Relaxed structures: amorphous Ta88Al7Nb5 oxide

A learned potential made each cell by melting and quenching, and DFT then relaxed it at 0 K.

A cell of the glass, with its volume free (Al2Nb2O73Ta26), relaxed in r2SCAN+rVV10:
103
Lattice="11.4737 0 0 0 11.4737 0 0 0 11.4737" pbc="T T T"
O 5.747 9.877 0.134
O 3.655 0.5 0.506
Ta 4.232 2.216 0.489
O 2.733 3.475 0.634
O 2.821 9.505 0.58
Al 0.014 0.214 0.834
O 7.774 0.793 0.766
Ta 10.703 3.609 1.04
O 10.75 10.059 0.974
O 10.494 1.63 1.146
O 6.949 6.125 1.158
O 8.515 3.163 1.353
O 9.042 8.37 1.454
O 10.237 5.333 1.727
O 4.718 7.929 1.816
O 4.162 5.2 1.897
Ta 2.92 10.727 1.942
O 1.325 0.185 1.997
O 0.752 3.449 2.227
O 4.552 2.35 2.312
Ta 2.358 4.517 2.371
Ta 5.585 6.376 2.405
Ta 8.665 1.488 2.524
O 1.41 6.111 2.53
Ta 9.779 9.437 2.736
O 4.554 11.184 2.841
O 9.615 11.371 2.924
Nb 10.944 6.301 3.177
O 2.572 9.35 3.308
O 7.003 1.366 3.369
O 11.108 8.287 3.413
O 9.655 2.737 3.545
O 6.226 4.929 3.756
O 9.117 6.498 3.758
O 6.627 7.388 3.788
Ta 5.093 1.163 3.961
O 2.894 4.108 4.121
O 8.388 9.475 4.101
O 4.092 6.489 4.241
O 11.227 5.097 4.504
Ta 3.494 8.28 4.519
O 3.164 1.004 4.77
Ta 7.685 5.856 4.807
O 0.523 2.333 4.882
O 5.095 9.078 4.903
O 5.111 2.85 5.008
Ta 4.564 4.592 5.024
Ta 7.022 8.857 5.217
Ta 10.391 3.381 5.299
O 5.66 0.163 5.39
O 8.738 4.475 5.461
Ta 1.785 1.5 5.933
O 7.807 7.375 6.041
O 9.572 1.87 6.128
O 6.159 5.42 6.138
O 2.54 8.374 6.073
O 3.946 4.698 6.81
O 6.898 9.886 6.782
O 11.062 3.921 7.025
O 0.918 0.373 7.13
O 2.316 2.825 7.105
O 7.121 1.226 7.182
O 4.046 10.397 7.241
Ta 5.687 11.362 7.347
O 4.531 7.406 7.655
Ta 8.778 1.552 7.827
O 4.691 1.663 7.765
Nb 5.529 5.892 7.879
Ta 3.11 8.879 7.974
O 10.007 0.198 8.285
Ta 3.792 3.161 8.3
O 8.96 3.335 8.384
O 1.867 7.439 8.639
O 1.735 9.998 8.591
O 7.116 6.33 8.704
Ta 10.756 3.974 8.919
Ta 0.234 11.075 8.94
O 5.121 4.399 8.986
O 11.169 5.753 9.174
O 6.158 11.064 9.179
O 0.596 2.734 9.362
O 2.355 4.809 9.477
O 4.027 9.063 9.615
O 10.806 9.51 9.584
O 8.088 1.247 9.808
O 3.263 2.422 9.988
Ta 1.408 6.414 10.06
Al 1.824 3.448 10.497
O 0.535 0.315 10.619
O 7.375 4.423 10.555
O 8.92 7.171 10.617
O 9.786 3.413 10.707
Ta 7.289 6.284 10.688
O 5.609 7.139 10.662
O 8.438 9.841 10.682
Ta 7.056 10.978 10.863
Ta 7.889 2.671 11.066
O 2.896 7.015 11.148
Ta 10.106 8.629 11.116
O 5.942 2.331 11.178
O 0.102 7.467 11.219
O 0.529 4.423 11.333
Ta 4.27 8.381 11.356

A cell of the glass, with its volume free (Al2NbO73Ta27), relaxed in r2SCAN+rVV10:
103
Lattice="11.5111 0 0 0 11.5111 0 0 0 11.5111" pbc="T T T"
O 1.088 8.285 0.045
Ta 0.261 10.367 0.224
O 11.111 0.593 0.437
O 3.734 3.148 0.384
Ta 9.418 1.626 0.529
O 11.132 5.889 0.483
Ta 8.832 9.171 0.495
O 5.671 0.365 0.56
Ta 4.81 7.41 0.736
Ta 9.351 5.269 0.932
O 8.877 7.388 0.897
O 9.811 3.47 1.138
Ta 0.963 6.898 1.342
O 5.596 8.872 1.358
O 5.77 2.88 1.644
Ta 2.063 3.015 1.702
O 1.92 5.174 1.694
O 1.423 10.147 1.709
O 7.718 10.106 1.707
O 3.015 7.256 1.758
O 10.3 9.841 1.824
O 7.611 5.131 1.851
O 5.065 5.74 1.851
O 2.177 1.19 2.048
Ta 5.976 10.76 2.195
O 8.976 1.3 2.336
O 4.05 10.657 2.423
O 0.452 3.25 2.716
Ta 6.274 4.252 2.703
O 11.509 7.4 2.792
O 3.313 3.699 3.009
O 9.803 5.416 3.023
Ta 3.425 5.631 2.979
Ta 2.362 11.039 3.091
O 6.531 0.648 3.36
Ta 10.494 10.244 3.694
O 6.074 9.578 3.826
O 7.147 3.239 4.019
O 0.488 11.252 3.971
Ta 8.093 1.51 4.111
O 4.525 7.282 4.068
Nb 11.027 3.941 4.161
O 5.056 4.833 4.222
O 7.925 7.475 4.173
O 2.279 6.198 4.336
Ta 9.867 6.84 4.332
O 2.325 9.386 4.302
O 9.148 11.259 4.348
O 3.232 0.718 4.425
O 9.628 2.84 4.479
O 10.406 8.666 4.727
Ta 6.258 8.126 4.929
O 11.224 5.667 5.024
Ta 2.909 7.868 5.154
O 0.692 3.165 5.448
O 7.894 1.297 5.959
O 9.064 6.144 5.997
Ta 5.074 4.664 6.124
O 6.307 6.291 6.11
O 4.389 8.509 6.148
Ta 3.533 1.157 6.152
O 4.234 2.904 6.212
O 6.697 9.153 6.478
O 1.818 7.338 6.635
O 1.791 1.157 6.804
O 3.667 5.579 6.928
O 4.552 11.326 6.851
O 6.467 4.09 7.194
Ta 7.853 5.542 7.247
O 10.418 1.782 7.332
Ta 0.545 2.574 7.263
Al 8.846 1.009 7.359
O 0.724 4.571 7.624
Ta 5.166 9.557 7.68
Ta 2.005 5.869 7.913
O 8.993 10.833 7.989
O 8.755 4.09 8.138
O 3.286 9.413 8.42
O 7.853 6.696 8.654
O 7.864 1.399 8.829
O 5.551 8.106 8.752
O 6.1 10.734 8.928
O 1.413 2.371 8.956
O 1.544 7.173 9.206
O 2.903 4.76 9.322
Ta 7.881 10.989 9.444
Ta 8.135 3.273 9.774
Al 6.854 7.596 9.755
O 4.108 1.779 9.933
Ta 2.305 8.792 9.87
Ta 2.702 3.074 10.142
O 6.187 3.404 10.061
O 9.774 2.473 10.291
O 7.74 9.066 10.326
O 1.48 10.487 10.279
O 8.547 4.885 10.781
O 3.735 8.246 10.887
O 10.372 9.434 10.856
O 6.088 6.763 11.064
O 8.676 11.392 11.124
Ta 5.474 2.157 11.362
O 1.308 3.126 11.448
O 7.583 2.14 11.495

A cell of the glass, with its volume free (Al2Nb2O73Ta26), relaxed in r2SCAN+rVV10:
103
Lattice="11.283 0 0 0 11.283 0 0 0 11.283" pbc="T T T"
O 5.812 7.373 0.115
O 7.567 11.067 0.242
O 4.237 10.777 0.535
O 1.619 9.021 0.601
Ta 4.365 1.711 0.825
O 6.246 1.981 0.813
O 2.414 6.158 0.78
O 0.624 0.285 0.914
Al 0.9 2.212 0.921
Ta 0.833 7.288 0.873
Nb 9.051 5.341 1.028
O 10.858 5.7 0.984
O 6.694 5.212 1.121
O 9.976 10.101 1.384
O 8.546 3.544 1.548
O 4.497 3.559 1.509
O 1.826 3.54 1.717
O 7.637 8.539 1.745
Ta 8.034 10.315 1.869
Ta 6.682 3.426 2.015
Ta 6.416 6.956 2.011
Ta 2.98 4.901 2.142
O 5.123 8.496 2.205
O 8.457 6.342 2.432
Ta 4.356 10.143 2.392
O 11.13 2.029 2.455
O 0.266 7.82 2.548
Ta 10.773 0.25 2.583
O 4.218 0.94 2.564
O 4.7 6.034 2.627
O 6.37 10.757 2.767
O 8.963 0.201 3.155
O 2.789 9.535 3.205
O 6.792 2.009 3.377
O 1.957 5.925 3.417
O 6.406 4.41 3.69
O 10.847 5.04 3.842
O 3.734 4.082 3.96
O 6.665 7.079 4.005
O 0.389 10.882 4.121
Ta 0.448 6.842 4.218
Ta 5.995 0.667 4.393
O 9.871 7.531 4.51
O 4.718 10.32 4.503
Ta 5.108 5.501 4.57
O 4.221 7.222 4.963
Ta 3.361 8.837 5.009
Ta 8.311 6.715 5.114
O 1.591 8.146 5.088
O 4.729 1.797 5.228
O 1.477 3.744 5.293
Nb 10.939 4.031 5.41
O 7.355 0.298 5.597
O 2.055 1.393 5.607
O 10.529 2.082 5.617
Ta 3.25 2.971 5.559
O 8.92 4.967 5.59
Ta 0.467 0.399 5.809
O 6.509 5.671 5.986
O 0.292 6.029 6.027
O 4.266 4.624 6.203
O 7.731 2.701 6.35
O 10.031 11.106 6.606
O 8.327 7.416 6.791
O 3.626 9.237 6.83
O 1.292 10.384 6.849
Ta 8.691 1.094 6.898
Ta 7.409 4.374 7.058
O 10.979 4.159 7.375
O 3.499 2.686 7.519
O 2.316 5.14 7.738
Ta 0.62 5.97 7.963
O 5.934 4.11 8.186
O 1.621 7.676 8.247
Ta 2.284 9.411 8.24
O 7.656 0.279 8.255
O 9.523 2.139 8.344
Ta 4.073 4.702 8.311
O 8.566 4.995 8.355
O 10.388 7.101 8.353
O 6.645 7.147 8.64
O 1.161 2.028 8.737
O 3.278 11.281 8.74
Ta 8.608 6.931 8.862
O 4.227 6.376 9.142
Ta 3.038 1.862 9.235
Ta 10.966 3.104 9.155
O 8.468 8.74 9.508
O 1.028 10.21 9.471
O 0.279 4.928 9.561
O 3.682 9.014 9.641
Ta 5.321 7.84 9.727
O 6.028 9.797 9.701
O 3.643 3.661 9.808
Ta 8.03 10.498 9.759
Al 4.484 10.683 10.022
O 9.831 10.878 10.121
O 4.744 1.242 10.159
O 8.63 6.172 10.651
O 10.998 2.705 10.969
O 10.819 8.119 10.96
Ta 0.091 9.972 11.05
O 2.502 1.814 11.218

A cell of the glass, with its volume free (Al2NbO68Ta25), relaxed in r2SCAN+rVV10:
96
Lattice="11.2482 0 0 0 11.2482 0 0 0 11.2482" pbc="T T T"
O 8.659 1.349 0.1
Ta 6.063 8.144 0.11
Ta 1.128 4.949 0.185
Ta 9.007 10.66 0.176
O 9.456 6.652 0.347
O 8.385 4.116 0.363
O 4.357 11.094 0.359
Ta 9.71 2.779 0.663
O 7.858 8.815 0.911
O 2.159 6.239 1.045
O 10.279 9.432 1.005
O 11.132 1.457 1.36
O 6.544 6.432 1.418
O 11.096 4.452 1.52
Ta 9.827 7.774 1.807
O 2.919 8.912 1.908
O 5.6 9.212 1.88
O 2.672 0.752 2.043
Ta 3.972 10.51 2.097
O 8.216 11.074 2.081
O 0.322 7.532 2.305
O 9.278 3.061 2.563
Ta 2.262 7.205 2.713
O 5.338 0.77 2.779
Ta 1.044 1.121 2.78
Ta 7.356 9.621 2.758
Ta 5.82 5.72 2.947
O 5.904 3.835 2.985
O 4.116 6.481 3.05
O 9.451 5.885 3.095
O 0.644 10.582 3.23
O 8.725 8.425 3.328
O 0.984 2.957 3.352
Ta 10.662 4.027 3.387
O 1.532 5.641 3.754
Ta 5.62 2.135 4.003
O 3.723 10.225 4.02
O 6.946 6.39 4.291
O 1.921 8.206 4.359
O 6.446 10.046 4.354
O 4.096 3.129 4.691
O 10.123 2.488 4.82
Ta 1.557 9.988 4.847
O 1.868 0.83 4.859
O 7.212 2.139 4.944
Ta 8.824 6.086 4.901
O 10.653 5.047 5.039
O 4.727 0.89 5.477
O 11.194 9.776 5.648
Ta 4.964 10.022 5.591
Ta 1.456 5.247 5.657
O 4.857 8.189 5.653
Ta 3.074 1.993 5.826
O 1.779 3.45 5.849
O 8.232 4.504 5.762
O 9.57 7.372 5.973
Ta 8.83 2.655 6.065
O 3.1 5.955 6.075
O 2.904 9.928 6.361
Al 4.31 6.985 6.761
Al 10.453 8.677 6.804
O 8.503 0.987 7.035
O 6.294 10.16 7.002
O 0.446 5.566 7.248
O 9.886 3.263 7.546
O 9.147 9.527 7.549
O 3.381 2.105 7.638
O 5.631 6.219 7.599
O 0.746 8.33 7.626
Ta 7.813 10.76 7.97
O 1.11 11.021 8.047
O 3.539 7.756 8.158
Ta 2.324 9.171 8.166
O 1.305 3.289 8.587
Ta 11.041 4.383 8.589
O 3.781 10.639 8.627
O 6.589 0.603 9.043
O 3.806 4.652 9.122
O 9.279 5.354 9.064
Ta 5.213 5.849 9.372
Ta 3.026 2.886 9.455
Ta 4.949 0.138 9.814
Ta 1.033 11.16 9.841
O 6.518 4.684 9.929
O 0.613 5.751 9.87
O 8.207 10.149 9.862
O 4.605 2.029 10.018
O 7.083 7.167 10.036
O 1.845 9.474 10.049
O 2.112 1.329 10.294
O 5.723 9.555 10.275
O 10.509 11.202 10.356
O 10.8 3.445 10.471
Nb 8.224 5.606 10.491
O 4.617 7.016 10.812
O 2.442 3.701 11.176

A cell of the glass, with its volume free (Al2NbO68Ta25), relaxed in r2SCAN+rVV10:
96
Lattice="11.104 0 0 0 11.104 0 0 0 11.104" pbc="T T T"
O 7.938 1.426 0.245
Ta 3.897 2.178 0.195
O 9.248 7.632 0.267
Ta 8.571 3.15 0.367
Ta 0.926 4.161 0.462
O 5.231 6.91 0.687
O 8.573 10.099 0.72
O 10.762 5.853 0.777
O 0.92 0.078 0.916
Ta 6.98 0.049 1.249
O 7.531 4.537 1.169
O 2.265 5.317 1.246
O 5.537 1.376 1.461
O 4.249 3.686 1.604
O 0.812 2.93 1.847
O 5.952 9.505 1.83
O 3.178 1.5 2.04
Al 1.434 1.311 2.121
Ta 9.619 6.998 2.112
O 9.038 2.654 2.3
O 7.4 6.986 2.377
O 3.568 7.433 2.442
Ta 5.658 7.779 2.438
Ta 3.51 5.194 2.676
O 0.242 7.378 2.809
O 7.713 0.363 2.916
Ta 7.247 4.989 3.011
O 9.225 5.432 2.975
O 5.388 5.719 3.035
Ta 4.773 2.269 3.11
O 9.131 8.616 3.121
O 6.348 3.272 3.21
Ta 2 7.773 3.472
O 1.663 9.662 3.484
O 1.293 1.137 3.859
Ta 8.974 1.612 3.852
O 2.198 5.792 3.887
O 3.752 3.712 4.115
O 10.126 0.034 4.182
O 5.537 8.049 4.314
O 4.925 1.048 4.522
Ta 9.333 9.365 4.792
O 9.993 2.848 4.92
O 7.711 4.836 4.872
Nb 1.021 10.813 4.945
O 7.648 2.092 5.078
O 2.833 8.014 5.099
O 11.058 9.16 5.473
O 7.974 10.534 5.544
O 4.416 5.86 5.799
O 8.387 8.121 5.946
Ta 8.548 3.571 6.04
Ta 4.553 7.725 5.954
O 2.676 10.694 5.97
O 5.349 9.891 6.069
Ta 3.442 4.208 6.239
Ta 4.249 0.494 6.282
O 3.439 2.255 6.322
O 0.354 0.674 6.598
O 1.812 4.99 6.744
O 9.931 4.776 6.791
Ta 7.118 9.301 6.757
O 6.936 3.598 7.168
O 5.991 7.767 7.284
O 3.366 8.306 7.399
O 9.098 2.151 7.494
O 4.351 4.133 7.813
Ta 0.26 5.196 7.933
Ta 10.755 1.649 7.991
O 4.89 0.399 8.061
O 0.502 3.285 8.258
O 7.928 9.902 8.323
O 0.941 7.221 8.352
Ta 6.137 3.885 8.816
O 9.835 6.209 8.892
Ta 2.477 8.188 8.982
O 5.994 5.677 9.219
O 1.917 10.129 9.165
O 10.727 0.567 9.55
Al 4.931 10.685 9.625
O 3.404 6.675 9.654
O 4.405 8.987 9.697
O 10.184 9.089 9.705
O 7.742 3.612 9.786
O 0.867 5.283 9.839
O 5.168 2.781 10.046
Ta 5.239 7.214 10.004
O 7.056 7.905 10.027
Ta 8.236 9.293 10.171
Ta 10.803 6.999 10.253
Ta 0.569 10.243 10.435
O 6.519 10.513 10.416
O 3.806 0.461 10.628
O 2.289 3.002 10.746
O 1.193 8.305 10.78
O 10.329 3.363 10.888

A cell of the glass, with its volume free (Al2Nb2O73Ta26), relaxed in r2SCAN+rVV10:
103
Lattice="11.4406 0 0 0 11.4406 0 0 0 11.4406" pbc="T T T"
O 3.389 10 0.086
O 6.213 8.522 0.226
O 0.01 5.465 0.414
O 3.221 7.32 0.362
O 8.848 2.213 0.562
O 2.812 1.206 0.699
Ta 7.893 9.372 0.677
O 5.689 0.542 0.925
O 10.913 1.238 1.174
O 6.99 3.724 1.343
O 9.051 8.194 1.447
O 1.07 3.286 1.547
Ta 1.435 1.472 1.948
O 4.52 5.244 1.976
Ta 3.512 6.91 2.11
O 7.244 10.219 2.201
O 10.007 3.944 2.362
Ta 0.318 4.928 2.409
Ta 9.625 2.16 2.458
O 1.994 5.953 2.51
O 7.946 1.237 2.625
Ta 5.684 3.895 2.609
O 1.573 11.022 2.603
Ta 6.267 0.396 2.85
O 10.77 6.384 2.947
O 5.278 2.099 2.956
Al 9.883 7.851 2.971
O 5.097 7.623 3.148
O 2.795 8.517 3.156
O 11.095 9.098 3.198
O 4.823 10.574 3.349
O 2.514 2.101 3.374
O 11.242 1.402 3.464
Ta 1.281 9.659 3.829
O 6.737 4.533 3.968
O 0.956 4.136 4.107
O 8.674 7.675 4.237
Ta 4.659 8.985 4.341
O 9.244 2.341 4.445
O 4.276 4.088 4.646
O 6.605 0.371 4.798
Ta 2.487 3.34 4.853
O 9.327 10.935 4.902
Nb 10.351 1.056 5.14
O 2.911 10.004 5.229
O 1.08 8.068 5.282
O 6.424 9.188 5.266
O 0.67 11.038 5.261
Ta 5.855 4.679 5.741
O 6.321 6.445 5.775
Ta 7.798 7.698 5.828
O 4.004 7.815 5.811
O 2.526 1.755 5.942
Ta 7.693 10.884 5.997
O 7.305 3.683 6.371
O 11.319 1.96 6.489
O 2.261 4.393 6.456
Ta 2.17 11.436 6.494
Ta 2.326 8.141 6.591
O 8.615 9.229 6.715
O 8.56 1.057 6.772
O 8.909 6.77 7.058
O 3.981 11.263 7.156
O 5 4.644 7.466
O 1.753 9.681 7.59
O 6.73 10.739 7.622
Nb 8 2.636 7.805
O 2.101 6.728 7.769
O 9.751 3.275 7.942
O 6.119 1.877 7.954
O 6.926 7.962 8.144
O 1.214 0.451 8.177
Ta 2.063 4.831 8.274
Ta 5.289 0.286 8.391
Ta 11.369 2.182 8.406
O 1.633 2.958 8.583
Ta 8.965 8.031 8.576
O 10.427 9.285 8.61
O 0.33 5.148 8.922
O 10.331 0.63 8.953
O 7.215 4.101 9.03
Ta 0.459 10.274 9.197
O 4.12 8.381 9.323
Ta 5.326 4.774 9.383
O 3.412 4.898 9.588
O 9.757 6.693 9.641
O 4.061 1.097 9.68
Ta 5.957 8.406 9.745
O 8.165 1.83 9.753
O 5.588 10.506 9.932
O 5.844 6.411 10.032
O 1.347 8.899 10.051
O 8.061 8.859 10.088
O 10.815 2.926 10.21
Ta 10.525 5.028 10.368
Al 2.947 8.576 10.626
O 5.568 3.465 10.738
O 0.178 11.233 10.796
Ta 9.928 0.935 10.893
Ta 7.536 3.278 10.94
O 8.755 4.68 10.999
Ta 4.204 0.182 11.317
O 8.868 10.938 11.428
